Relaxed structures from a DFT study of an adlayer of CHC on N-terminated ε-TaN(10-11)

They can include metastable forms and reference structures, such as a clean host or a free molecule. Learned potentials proposed many of the starting structures, and made any amorphous part.

A slab (C8H4N48Ta48), relaxed in rev-vdW-DF2 with the first 56 atoms held:
108
Lattice="10.7408 0 0 0 10.4199 0 0 0 27.5" pbc="T T F"
N 3.712 1.023 6
N 9.083 3.628 6
N 3.712 6.233 6
N 9.083 8.838 6
Ta 5.541 0 6.553
Ta 0.17 2.605 6.553
Ta 5.541 5.21 6.553
Ta 0.17 7.815 6.553
Ta 2.224 0 6.961
N 7.594 0.559 6.961
Ta 7.594 2.605 6.961
N 2.224 3.164 6.961
Ta 2.224 5.21 6.961
N 7.594 5.769 6.961
Ta 7.594 7.815 6.961
N 2.224 8.374 6.961
Ta 9.648 0 7.369
Ta 4.277 2.605 7.369
Ta 9.648 5.21 7.369
Ta 4.277 7.815 7.369
N 0.735 1.023 7.922
N 6.106 3.628 7.922
N 0.735 6.233 7.922
N 6.106 8.838 7.922
N 5.292 1.023 8.447
N 10.662 3.628 8.447
N 5.292 6.233 8.447
N 10.662 8.838 8.447
Ta 7.12 0 9
Ta 1.75 2.605 9
Ta 7.12 5.21 9
Ta 1.75 7.815 9
Ta 3.803 0 9.408
N 9.174 0.559 9.408
Ta 9.174 2.605 9.408
N 3.803 3.164 9.408
Ta 3.803 5.21 9.408
N 9.174 5.769 9.408
Ta 9.174 7.815 9.408
N 3.803 8.374 9.408
Ta 0.486 0 9.816
Ta 5.857 2.605 9.816
Ta 0.486 5.21 9.816
Ta 5.857 7.815 9.816
N 2.315 1.023 10.369
N 7.685 3.628 10.369
N 2.315 6.233 10.369
N 7.685 8.838 10.369
N 6.872 1.023 10.894
N 1.501 3.628 10.894
N 6.872 6.233 10.894
N 1.501 8.838 10.894
Ta 8.7 0 11.447
Ta 3.33 2.605 11.447
Ta 8.7 5.21 11.447
Ta 3.33 7.815 11.447
N 0.016 0.553 11.869
Ta 0.01 2.599 11.858
N 5.386 3.158 11.869
Ta 5.38 5.204 11.858
N 0.016 5.763 11.869
Ta 0.01 7.809 11.857
N 5.386 8.368 11.869
Ta 5.38 10.414 11.858
Ta 2.061 0.006 12.267
Ta 7.431 2.611 12.267
Ta 2.061 5.216 12.267
Ta 7.431 7.821 12.267
N 3.897 1.034 12.805
N 9.268 3.639 12.805
N 3.897 6.244 12.805
N 9.267 8.849 12.805
N 8.417 1.008 13.283
N 3.046 3.613 13.283
N 8.417 6.218 13.283
N 3.046 8.823 13.283
Ta 4.928 2.532 13.969
Ta 10.298 5.137 13.969
Ta 4.928 7.742 13.969
Ta 10.298 10.346 13.97
N 1.594 0.578 14.296
Ta 1.533 2.578 14.292
N 6.964 3.183 14.296
Ta 6.903 5.183 14.292
N 1.594 5.788 14.296
Ta 1.532 7.788 14.292
N 6.964 8.393 14.296
Ta 6.903 10.393 14.292
Ta 9.047 2.503 14.702
Ta 3.677 5.108 14.702
Ta 9.047 7.713 14.702
Ta 3.677 10.318 14.702
N 5.378 0.854 15.155
N 0.008 3.459 15.155
N 5.378 6.064 15.155
N 0.008 8.669 15.155
C 8.989 0.446 15.647
C 3.619 3.05 15.647
C 8.989 5.655 15.647
C 3.619 8.261 15.647
C 8.255 1.306 16.342
C 2.884 3.91 16.342
C 8.255 6.514 16.342
C 2.885 9.12 16.342
H 7.454 1.224 17.079
H 2.083 3.828 17.078
H 7.453 6.434 17.078
H 2.084 9.039 17.078

A slab (C8H4N48Ta48), relaxed in rev-vdW-DF2 with the first 56 atoms held:
108
Lattice="10.7408 0 0 0 10.4199 0 0 0 27.5" pbc="T T F"
N 3.712 1.023 6
N 9.083 3.628 6
N 3.712 6.233 6
N 9.083 8.838 6
Ta 5.541 0 6.553
Ta 0.17 2.605 6.553
Ta 5.541 5.21 6.553
Ta 0.17 7.815 6.553
Ta 2.224 0 6.961
N 7.594 0.559 6.961
Ta 7.594 2.605 6.961
N 2.224 3.164 6.961
Ta 2.224 5.21 6.961
N 7.594 5.769 6.961
Ta 7.594 7.815 6.961
N 2.224 8.374 6.961
Ta 9.648 0 7.369
Ta 4.277 2.605 7.369
Ta 9.648 5.21 7.369
Ta 4.277 7.815 7.369
N 0.735 1.023 7.922
N 6.106 3.628 7.922
N 0.735 6.233 7.922
N 6.106 8.838 7.922
N 5.292 1.023 8.447
N 10.662 3.628 8.447
N 5.292 6.233 8.447
N 10.662 8.838 8.447
Ta 7.12 0 9
Ta 1.75 2.605 9
Ta 7.12 5.21 9
Ta 1.75 7.815 9
Ta 3.803 0 9.408
N 9.174 0.559 9.408
Ta 9.174 2.605 9.408
N 3.803 3.164 9.408
Ta 3.803 5.21 9.408
N 9.174 5.769 9.408
Ta 9.174 7.815 9.408
N 3.803 8.374 9.408
Ta 0.486 0 9.816
Ta 5.857 2.605 9.816
Ta 0.486 5.21 9.816
Ta 5.857 7.815 9.816
N 2.315 1.023 10.369
N 7.685 3.628 10.369
N 2.315 6.233 10.369
N 7.685 8.838 10.369
N 6.872 1.023 10.894
N 1.501 3.628 10.894
N 6.872 6.233 10.894
N 1.501 8.838 10.894
Ta 8.7 0 11.447
Ta 3.33 2.605 11.447
Ta 8.7 5.21 11.447
Ta 3.33 7.815 11.447
Ta 0.013 2.595 11.841
Ta 5.379 5.2 11.847
Ta 0.001 7.813 11.835
Ta 5.385 10.409 11.836
N 0.007 0.552 11.858
N 5.376 3.153 11.86
N 0.005 5.773 11.876
N 5.382 8.365 11.854
Ta 7.435 2.609 12.261
Ta 2.053 5.218 12.272
Ta 7.432 7.809 12.258
Ta 2.07 10.415 12.269
N 3.923 1.007 12.814
N 9.3 3.627 12.816
N 3.903 6.224 12.792
N 9.28 8.828 12.805
N 8.414 1.034 13.327
N 3.044 3.621 13.312
N 8.416 6.234 13.326
N 3.084 8.841 13.285
Ta 4.947 2.568 13.947
Ta 4.912 7.784 13.938
Ta 10.294 10.398 13.946
Ta 10.325 5.202 13.966
N 1.527 0.561 14.246
N 6.915 8.372 14.241
Ta 1.546 2.559 14.268
N 6.932 3.198 14.252
Ta 6.906 5.21 14.301
N 1.622 5.776 14.315
Ta 6.912 10.386 14.262
Ta 1.625 7.837 14.384
Ta 8.978 2.74 14.733
Ta 3.64 5.209 14.657
Ta 8.97 7.933 14.723
Ta 3.592 0.092 14.773
N 5.47 0.964 15.109
N 0.076 3.526 15.125
N 0.051 8.767 15.12
N 5.345 6.121 15.152
C 8.697 4.699 15.65
C 8.694 9.938 15.644
C 3.337 2.075 15.652
C 3.171 8.222 15.722
C 9.134 0.785 15.936
C 3.769 3.347 15.921
C 9.025 6 15.936
C 4.342 8.854 15.961
H 5.165 8.674 16.659
H 4.098 3.612 16.946
H 9.487 1.006 16.963
H 9.243 6.272 16.988

A slab (C8H4N48Ta48), relaxed in rev-vdW-DF2 with the first 56 atoms held:
108
Lattice="10.7408 0 0 0 10.4199 0 0 0 27.5" pbc="T T F"
N 3.712 1.023 6
N 9.083 3.628 6
N 3.712 6.233 6
N 9.083 8.838 6
Ta 5.541 0 6.553
Ta 0.17 2.605 6.553
Ta 5.541 5.21 6.553
Ta 0.17 7.815 6.553
Ta 2.224 0 6.961
N 7.594 0.559 6.961
Ta 7.594 2.605 6.961
N 2.224 3.164 6.961
Ta 2.224 5.21 6.961
N 7.594 5.769 6.961
Ta 7.594 7.815 6.961
N 2.224 8.374 6.961
Ta 9.648 0 7.369
Ta 4.277 2.605 7.369
Ta 9.648 5.21 7.369
Ta 4.277 7.815 7.369
N 0.735 1.023 7.922
N 6.106 3.628 7.922
N 0.735 6.233 7.922
N 6.106 8.838 7.922
N 5.292 1.023 8.447
N 10.662 3.628 8.447
N 5.292 6.233 8.447
N 10.662 8.838 8.447
Ta 7.12 0 9
Ta 1.75 2.605 9
Ta 7.12 5.21 9
Ta 1.75 7.815 9
Ta 3.803 0 9.408
N 9.174 0.559 9.408
Ta 9.174 2.605 9.408
N 3.803 3.164 9.408
Ta 3.803 5.21 9.408
N 9.174 5.769 9.408
Ta 9.174 7.815 9.408
N 3.803 8.374 9.408
Ta 0.486 0 9.816
Ta 5.857 2.605 9.816
Ta 0.486 5.21 9.816
Ta 5.857 7.815 9.816
N 2.315 1.023 10.369
N 7.685 3.628 10.369
N 2.315 6.233 10.369
N 7.685 8.838 10.369
N 6.872 1.023 10.894
N 1.501 3.628 10.894
N 6.872 6.233 10.894
N 1.501 8.838 10.894
Ta 8.7 0 11.447
Ta 3.33 2.605 11.447
Ta 8.7 5.21 11.447
Ta 3.33 7.815 11.447
Ta 0.005 2.598 11.845
Ta 5.378 5.201 11.828
N 0.008 0.551 11.86
N 5.378 3.157 11.863
N 0.013 5.76 11.855
Ta 0.015 7.807 11.852
N 5.38 8.367 11.875
Ta 5.384 10.407 11.854
Ta 7.443 2.6 12.255
Ta 2.069 5.212 12.26
Ta 7.44 7.823 12.277
Ta 2.051 10.41 12.262
N 3.908 1.015 12.812
N 9.277 3.628 12.797
N 3.932 6.229 12.812
N 9.282 8.841 12.797
N 8.412 1.013 13.29
N 3.049 3.63 13.322
N 8.431 6.232 13.32
N 3.055 8.839 13.327
Ta 10.326 5.157 13.931
Ta 4.924 2.572 13.957
Ta 4.963 7.806 13.964
Ta 10.247 10.376 13.963
N 6.917 3.154 14.215
N 1.522 0.539 14.256
Ta 1.552 2.554 14.263
Ta 6.927 5.147 14.265
N 1.567 5.787 14.252
Ta 1.546 7.804 14.293
N 7.01 8.403 14.336
Ta 6.923 10.418 14.284
Ta 3.592 0.118 14.721
Ta 3.612 5.335 14.734
Ta 9.059 7.754 14.688
Ta 8.98 2.706 14.822
N 5.431 0.937 15.126
N 0.058 3.512 15.123
N 5.462 6.12 15.112
N 10.735 8.698 15.156
C 3.295 2.107 15.629
C 8.634 4.801 15.604
C 3.35 7.294 15.642
C 9.008 0.561 15.656
C 3.726 3.389 15.921
C 9.347 5.957 15.928
C 3.675 8.593 15.935
C 8.259 1.336 16.411
H 10.009 5.978 16.812
H 4.05 3.61 16.957
H 3.893 8.862 16.987
H 7.459 1.223 17.142

A slab (C10H5N48Ta48), relaxed in rev-vdW-DF2 with the first 56 atoms held:
111
Lattice="10.7408 0 0 0 10.4199 0 0 0 27.5" pbc="T T F"
N 3.712 1.023 6
N 9.083 3.628 6
N 3.712 6.233 6
N 9.083 8.838 6
Ta 5.541 0 6.553
Ta 0.17 2.605 6.553
Ta 5.541 5.21 6.553
Ta 0.17 7.815 6.553
Ta 2.224 0 6.961
N 7.594 0.559 6.961
Ta 7.594 2.605 6.961
N 2.224 3.164 6.961
Ta 2.224 5.21 6.961
N 7.594 5.769 6.961
Ta 7.594 7.815 6.961
N 2.224 8.374 6.961
Ta 9.648 0 7.369
Ta 4.277 2.605 7.369
Ta 9.648 5.21 7.369
Ta 4.277 7.815 7.369
N 0.735 1.023 7.922
N 6.106 3.628 7.922
N 0.735 6.233 7.922
N 6.106 8.838 7.922
N 5.292 1.023 8.447
N 10.662 3.628 8.447
N 5.292 6.233 8.447
N 10.662 8.838 8.447
Ta 7.12 0 9
Ta 1.75 2.605 9
Ta 7.12 5.21 9
Ta 1.75 7.815 9
Ta 3.803 0 9.408
N 9.174 0.559 9.408
Ta 9.174 2.605 9.408
N 3.803 3.164 9.408
Ta 3.803 5.21 9.408
N 9.174 5.769 9.408
Ta 9.174 7.815 9.408
N 3.803 8.374 9.408
Ta 0.486 0 9.816
Ta 5.857 2.605 9.816
Ta 0.486 5.21 9.816
Ta 5.857 7.815 9.816
N 2.315 1.023 10.369
N 7.685 3.628 10.369
N 2.315 6.233 10.369
N 7.685 8.838 10.369
N 6.872 1.023 10.894
N 1.501 3.628 10.894
N 6.872 6.233 10.894
N 1.501 8.838 10.894
Ta 8.7 0 11.447
Ta 3.33 2.605 11.447
Ta 8.7 5.21 11.447
Ta 3.33 7.815 11.447
Ta 0.006 2.604 11.844
Ta 5.38 5.2 11.837
Ta 0.013 7.8 11.833
Ta 5.386 10.407 11.84
N 0.009 0.559 11.851
N 5.38 3.158 11.856
N 0.004 5.763 11.856
N 5.381 8.362 11.859
Ta 7.448 2.603 12.249
Ta 2.07 0.003 12.252
Ta 2.058 5.205 12.263
Ta 7.438 7.8 12.268
N 3.922 1.018 12.805
N 9.277 3.628 12.807
N 3.921 6.223 12.807
N 9.294 8.827 12.795
N 8.427 1.012 13.346
N 3.045 3.631 13.328
N 3.058 8.846 13.32
N 8.4 6.195 13.408
Ta 4.943 2.583 13.939
Ta 4.942 7.781 13.944
Ta 10.335 10.396 13.92
Ta 10.295 5.162 13.964
N 1.567 0.592 14.238
N 6.936 3.09 14.181
N 1.557 5.764 14.248
Ta 1.56 7.779 14.244
Ta 1.519 2.599 14.28
N 6.927 8.377 14.256
Ta 6.9 10.375 14.257
Ta 6.936 5.125 14.384
Ta 3.598 0.13 14.728
Ta 3.611 5.336 14.732
Ta 8.996 8 14.747
Ta 8.951 2.607 14.786
N 5.436 0.911 15.117
N 10.73 3.502 15.137
N 5.431 6.145 15.141
N 0.121 8.795 15.078
C 3.336 2.11 15.647
C 3.328 7.322 15.636
C 8.704 9.938 15.663
C 9.718 6.102 15.848
C 3.744 3.385 15.938
C 3.723 8.602 15.933
C 9.286 0.712 15.981
C 7.704 4.169 16.197
C 9.174 6.758 16.77
C 8.221 3.227 16.875
H 9.784 0.832 16.957
H 4.056 3.629 16.973
H 4.019 8.838 16.974
H 8.819 7.04 17.748
H 8.325 2.749 17.839

A slab (C10H5N48Ta48), relaxed in rev-vdW-DF2 with the first 56 atoms held:
111
Lattice="10.7408 0 0 0 10.4199 0 0 0 27.5" pbc="T T F"
N 3.712 1.023 6
N 9.083 3.628 6
N 3.712 6.233 6
N 9.083 8.838 6
Ta 5.541 0 6.553
Ta 0.17 2.605 6.553
Ta 5.541 5.21 6.553
Ta 0.17 7.815 6.553
Ta 2.224 0 6.961
N 7.594 0.559 6.961
Ta 7.594 2.605 6.961
N 2.224 3.164 6.961
Ta 2.224 5.21 6.961
N 7.594 5.769 6.961
Ta 7.594 7.815 6.961
N 2.224 8.374 6.961
Ta 9.648 0 7.369
Ta 4.277 2.605 7.369
Ta 9.648 5.21 7.369
Ta 4.277 7.815 7.369
N 0.735 1.023 7.922
N 6.106 3.628 7.922
N 0.735 6.233 7.922
N 6.106 8.838 7.922
N 5.292 1.023 8.447
N 10.662 3.628 8.447
N 5.292 6.233 8.447
N 10.662 8.838 8.447
Ta 7.12 0 9
Ta 1.75 2.605 9
Ta 7.12 5.21 9
Ta 1.75 7.815 9
Ta 3.803 0 9.408
N 9.174 0.559 9.408
Ta 9.174 2.605 9.408
N 3.803 3.164 9.408
Ta 3.803 5.21 9.408
N 9.174 5.769 9.408
Ta 9.174 7.815 9.408
N 3.803 8.374 9.408
Ta 0.486 0 9.816
Ta 5.857 2.605 9.816
Ta 0.486 5.21 9.816
Ta 5.857 7.815 9.816
N 2.315 1.023 10.369
N 7.685 3.628 10.369
N 2.315 6.233 10.369
N 7.685 8.838 10.369
N 6.872 1.023 10.894
N 1.501 3.628 10.894
N 6.872 6.233 10.894
N 1.501 8.838 10.894
Ta 8.7 0 11.447
Ta 3.33 2.605 11.447
Ta 8.7 5.21 11.447
Ta 3.33 7.815 11.447
Ta 0.015 2.59 11.827
N 0.007 5.765 11.845
Ta 0.007 7.808 11.84
Ta 5.376 10.414 11.848
N 0.009 0.547 11.854
N 5.385 3.166 11.86
Ta 5.391 5.205 11.863
N 5.377 8.373 11.866
Ta 2.057 0.004 12.254
Ta 7.449 2.603 12.266
Ta 2.068 5.21 12.256
Ta 7.42 7.81 12.289
N 3.912 1.024 12.807
N 9.297 3.604 12.801
N 3.917 6.233 12.838
N 9.264 8.824 12.803
N 8.454 1.026 13.288
N 3.056 3.646 13.311
N 8.431 6.23 13.328
N 3.023 8.861 13.305
Ta 4.933 2.622 13.949
Ta 10.337 5.155 13.926
Ta 4.839 7.862 13.912
Ta 10.28 10.384 13.941
N 1.537 0.553 14.237
Ta 1.562 2.558 14.235
N 6.929 3.2 14.252
Ta 6.957 5.188 14.296
N 1.562 5.766 14.271
Ta 1.534 7.82 14.301
Ta 6.98 0.053 14.404
N 6.889 8.343 14.464
Ta 3.611 0.152 14.725
Ta 3.537 5.387 14.742
Ta 9.101 7.781 14.697
Ta 8.979 2.695 14.765
N 5.445 1.004 15.141
N 0.127 3.522 15.076
N 0.016 8.741 15.189
N 5.416 6.19 15.262
C 3.319 2.167 15.621
C 3.27 7.344 15.6
C 8.534 0.431 15.722
C 8.803 4.695 15.675
C 7.264 7.63 15.679
C 3.793 3.433 15.921
C 9.458 5.851 15.945
C 3.67 8.642 15.887
C 9.711 1.037 15.972
C 6.394 6.644 16.138
H 10.535 0.856 16.668
H 4.194 3.612 16.938
H 9.939 6.058 16.914
H 3.978 8.886 16.923
H 6.54 6.159 17.109

A slab (C10H5N48Ta48), relaxed in rev-vdW-DF2 with the first 56 atoms held:
111
Lattice="10.7408 0 0 0 10.4199 0 0 0 27.5" pbc="T T F"
N 3.712 1.023 6
N 9.083 3.628 6
N 3.712 6.233 6
N 9.083 8.838 6
Ta 5.541 0 6.553
Ta 0.17 2.605 6.553
Ta 5.541 5.21 6.553
Ta 0.17 7.815 6.553
Ta 2.224 0 6.961
N 7.594 0.559 6.961
Ta 7.594 2.605 6.961
N 2.224 3.164 6.961
Ta 2.224 5.21 6.961
N 7.594 5.769 6.961
Ta 7.594 7.815 6.961
N 2.224 8.374 6.961
Ta 9.648 0 7.369
Ta 4.277 2.605 7.369
Ta 9.648 5.21 7.369
Ta 4.277 7.815 7.369
N 0.735 1.023 7.922
N 6.106 3.628 7.922
N 0.735 6.233 7.922
N 6.106 8.838 7.922
N 5.292 1.023 8.447
N 10.662 3.628 8.447
N 5.292 6.233 8.447
N 10.662 8.838 8.447
Ta 7.12 0 9
Ta 1.75 2.605 9
Ta 7.12 5.21 9
Ta 1.75 7.815 9
Ta 3.803 0 9.408
N 9.174 0.559 9.408
Ta 9.174 2.605 9.408
N 3.803 3.164 9.408
Ta 3.803 5.21 9.408
N 9.174 5.769 9.408
Ta 9.174 7.815 9.408
N 3.803 8.374 9.408
Ta 0.486 0 9.816
Ta 5.857 2.605 9.816
Ta 0.486 5.21 9.816
Ta 5.857 7.815 9.816
N 2.315 1.023 10.369
N 7.685 3.628 10.369
N 2.315 6.233 10.369
N 7.685 8.838 10.369
N 6.872 1.023 10.894
N 1.501 3.628 10.894
N 6.872 6.233 10.894
N 1.501 8.838 10.894
Ta 8.7 0 11.447
Ta 3.33 2.605 11.447
Ta 8.7 5.21 11.447
Ta 3.33 7.815 11.447
Ta 0.01 2.587 11.834
N 0.008 5.758 11.846
Ta 0.012 7.804 11.842
N 0.006 0.544 11.862
N 5.378 3.167 11.859
Ta 5.39 5.206 11.856
N 5.383 8.365 11.855
Ta 5.39 10.406 11.854
Ta 2.067 5.2 12.249
Ta 2.059 0.008 12.255
Ta 7.436 2.615 12.256
Ta 7.436 7.807 12.296
N 3.926 1.025 12.809
N 9.284 3.608 12.799
N 3.904 6.222 12.827
N 9.294 8.831 12.825
N 8.421 1.032 13.297
N 3.056 3.643 13.317
N 8.445 6.247 13.344
N 3.035 8.877 13.306
Ta 10.321 5.159 13.93
Ta 4.827 7.844 13.887
Ta 4.941 2.623 13.951
Ta 10.306 10.399 13.976
N 1.565 0.568 14.239
Ta 1.559 2.563 14.244
N 6.939 3.208 14.246
Ta 1.568 7.767 14.245
Ta 6.959 0.025 14.329
Ta 6.961 5.199 14.283
N 1.556 5.734 14.259
N 6.823 8.288 14.444
Ta 3.63 0.163 14.736
Ta 8.977 2.696 14.732
Ta 3.532 5.349 14.734
Ta 9.133 7.934 14.795
N 5.452 0.987 15.136
N 0.089 3.491 15.097
N 5.374 6.174 15.235
N 0.203 8.743 15.182
C 8.675 9.883 15.527
C 3.319 2.147 15.628
C 3.288 7.373 15.627
C 7.227 7.559 15.611
C 8.789 4.74 15.674
C 9.004 0.795 15.846
C 3.743 3.429 15.927
C 3.831 8.611 15.902
C 9.478 5.88 15.953
C 6.364 6.606 16.115
H 9.339 1.019 16.881
H 9.985 6.045 16.918
H 4.244 8.825 16.907
H 4.088 3.635 16.96
H 6.532 6.097 17.069

A slab (C12H6N48Ta48), relaxed in rev-vdW-DF2 with the first 56 atoms held:
114
Lattice="10.7408 0 0 0 10.4199 0 0 0 27.5" pbc="T T F"
N 3.712 1.023 6
N 9.083 3.628 6
N 3.712 6.233 6
N 9.083 8.838 6
Ta 5.541 0 6.553
Ta 0.17 2.605 6.553
Ta 5.541 5.21 6.553
Ta 0.17 7.815 6.553
Ta 2.224 0 6.961
N 7.594 0.559 6.961
Ta 7.594 2.605 6.961
N 2.224 3.164 6.961
Ta 2.224 5.21 6.961
N 7.594 5.769 6.961
Ta 7.594 7.815 6.961
N 2.224 8.374 6.961
Ta 9.648 0 7.369
Ta 4.277 2.605 7.369
Ta 9.648 5.21 7.369
Ta 4.277 7.815 7.369
N 0.735 1.023 7.922
N 6.106 3.628 7.922
N 0.735 6.233 7.922
N 6.106 8.838 7.922
N 5.292 1.023 8.447
N 10.662 3.628 8.447
N 5.292 6.233 8.447
N 10.662 8.838 8.447
Ta 7.12 0 9
Ta 1.75 2.605 9
Ta 7.12 5.21 9
Ta 1.75 7.815 9
Ta 3.803 0 9.408
N 9.174 0.559 9.408
Ta 9.174 2.605 9.408
N 3.803 3.164 9.408
Ta 3.803 5.21 9.408
N 9.174 5.769 9.408
Ta 9.174 7.815 9.408
N 3.803 8.374 9.408
Ta 0.486 0 9.816
Ta 5.857 2.605 9.816
Ta 0.486 5.21 9.816
Ta 5.857 7.815 9.816
N 2.315 1.023 10.369
N 7.685 3.628 10.369
N 2.315 6.233 10.369
N 7.685 8.838 10.369
N 6.872 1.023 10.894
N 1.501 3.628 10.894
N 6.872 6.233 10.894
N 1.501 8.838 10.894
Ta 8.7 0 11.447
Ta 3.33 2.605 11.447
Ta 8.7 5.21 11.447
Ta 3.33 7.815 11.447
Ta 0.018 2.599 11.844
N 0.013 5.783 11.836
Ta 10.737 7.822 11.834
Ta 5.377 10.406 11.846
N 0.012 0.558 11.858
N 5.39 3.177 11.852
Ta 5.376 5.214 11.86
N 5.374 8.361 11.869
Ta 2.066 10.412 12.245
Ta 7.459 2.606 12.268
Ta 2.085 5.222 12.264
Ta 7.411 7.81 12.285
N 3.916 1.015 12.793
N 9.303 3.615 12.828
N 3.893 6.228 12.826
N 9.25 8.833 12.806
N 8.457 1.023 13.279
N 3.083 3.645 13.33
N 8.412 6.237 13.323
N 3.024 8.853 13.304
Ta 4.938 2.607 13.941
Ta 10.301 5.212 13.892
Ta 4.802 7.805 13.91
Ta 10.271 10.397 13.944
N 1.582 0.507 14.222
Ta 1.676 2.486 14.245
N 1.517 5.829 14.179
N 6.947 3.185 14.255
Ta 6.932 5.181 14.297
Ta 1.517 7.83 14.292
Ta 6.993 0.037 14.394
N 6.86 8.319 14.453
Ta 3.649 0.117 14.712
Ta 9.073 7.796 14.704
Ta 8.962 2.741 14.776
Ta 3.38 5.281 15.026
N 5.446 0.967 15.125
N 10.739 8.749 15.192
N 0.292 3.587 15.316
N 5.338 6.159 15.255
C 3.281 2.306 15.619
C 8.802 4.715 15.637
C 3.24 7.366 15.623
C 8.534 0.461 15.717
C 7.22 7.583 15.66
C 4.134 3.386 15.934
C 9.468 5.875 15.911
C 3.738 8.633 15.899
C 9.71 1.079 15.964
C 6.335 6.607 16.125
C 1.043 4.197 16.184
H 10.513 0.911 16.687
H 4.901 3.306 16.72
C 1.952 4.877 16.787
H 9.973 6.077 16.869
H 4.132 8.848 16.913
H 6.491 6.117 17.092
H 2.039 5.272 17.794

A slab (C12H6N48Ta48), relaxed in rev-vdW-DF2 with the first 56 atoms held:
114
Lattice="10.7408 0 0 0 10.4199 0 0 0 27.5" pbc="T T F"
N 3.712 1.023 6
N 9.083 3.628 6
N 3.712 6.233 6
N 9.083 8.838 6
Ta 5.541 0 6.553
Ta 0.17 2.605 6.553
Ta 5.541 5.21 6.553
Ta 0.17 7.815 6.553
Ta 2.224 0 6.961
N 7.594 0.559 6.961
Ta 7.594 2.605 6.961
N 2.224 3.164 6.961
Ta 2.224 5.21 6.961
N 7.594 5.769 6.961
Ta 7.594 7.815 6.961
N 2.224 8.374 6.961
Ta 9.648 0 7.369
Ta 4.277 2.605 7.369
Ta 9.648 5.21 7.369
Ta 4.277 7.815 7.369
N 0.735 1.023 7.922
N 6.106 3.628 7.922
N 0.735 6.233 7.922
N 6.106 8.838 7.922
N 5.292 1.023 8.447
N 10.662 3.628 8.447
N 5.292 6.233 8.447
N 10.662 8.838 8.447
Ta 7.12 0 9
Ta 1.75 2.605 9
Ta 7.12 5.21 9
Ta 1.75 7.815 9
Ta 3.803 0 9.408
N 9.174 0.559 9.408
Ta 9.174 2.605 9.408
N 3.803 3.164 9.408
Ta 3.803 5.21 9.408
N 9.174 5.769 9.408
Ta 9.174 7.815 9.408
N 3.803 8.374 9.408
Ta 0.486 0 9.816
Ta 5.857 2.605 9.816
Ta 0.486 5.21 9.816
Ta 5.857 7.815 9.816
N 2.315 1.023 10.369
N 7.685 3.628 10.369
N 2.315 6.233 10.369
N 7.685 8.838 10.369
N 6.872 1.023 10.894
N 1.501 3.628 10.894
N 6.872 6.233 10.894
N 1.501 8.838 10.894
Ta 8.7 0 11.447
Ta 3.33 2.605 11.447
Ta 8.7 5.21 11.447
Ta 3.33 7.815 11.447
N 5.385 3.176 11.85
N 0.013 5.776 11.833
Ta 0 7.815 11.836
N 0.008 0.554 11.866
Ta 0.014 2.597 11.855
Ta 5.379 5.212 11.855
N 5.38 8.352 11.859
Ta 5.388 10.396 11.853
Ta 2.069 10.418 12.246
Ta 7.449 2.615 12.259
Ta 2.083 5.21 12.262
Ta 7.424 7.806 12.291
N 3.929 1.014 12.795
N 9.287 3.626 12.818
N 3.884 6.221 12.811
N 9.279 8.839 12.829
N 8.424 1.027 13.296
N 3.085 3.645 13.342
N 8.43 6.256 13.335
N 3.037 8.864 13.298
Ta 4.946 2.608 13.941
Ta 10.279 5.223 13.895
Ta 4.79 7.786 13.893
Ta 10.304 10.415 13.977
N 1.602 0.524 14.23
N 1.507 5.782 14.183
Ta 1.559 7.777 14.248
Ta 6.952 0.005 14.308
Ta 1.67 2.495 14.255
N 6.967 3.188 14.256
Ta 6.934 5.186 14.275
N 6.798 8.265 14.434
Ta 3.657 0.128 14.725
Ta 8.981 2.743 14.739
Ta 9.101 7.96 14.801
Ta 3.373 5.233 15.027
N 5.458 0.954 15.121
N 5.303 6.127 15.229
N 0.178 8.749 15.182
N 0.254 3.517 15.376
C 8.672 9.914 15.545
C 3.292 2.289 15.631
C 8.808 4.744 15.636
C 3.251 7.387 15.634
C 7.185 7.516 15.598
C 8.991 0.828 15.858
C 4.145 3.363 15.946
C 9.481 5.898 15.922
C 3.853 8.606 15.901
C 6.313 6.564 16.099
C 1.032 4.156 16.196
H 4.905 3.293 16.74
C 1.945 4.858 16.779
H 9.277 1.048 16.908
H 9.982 6.085 16.886
H 4.327 8.787 16.886
H 6.495 6.053 17.051
H 2.003 5.303 17.767
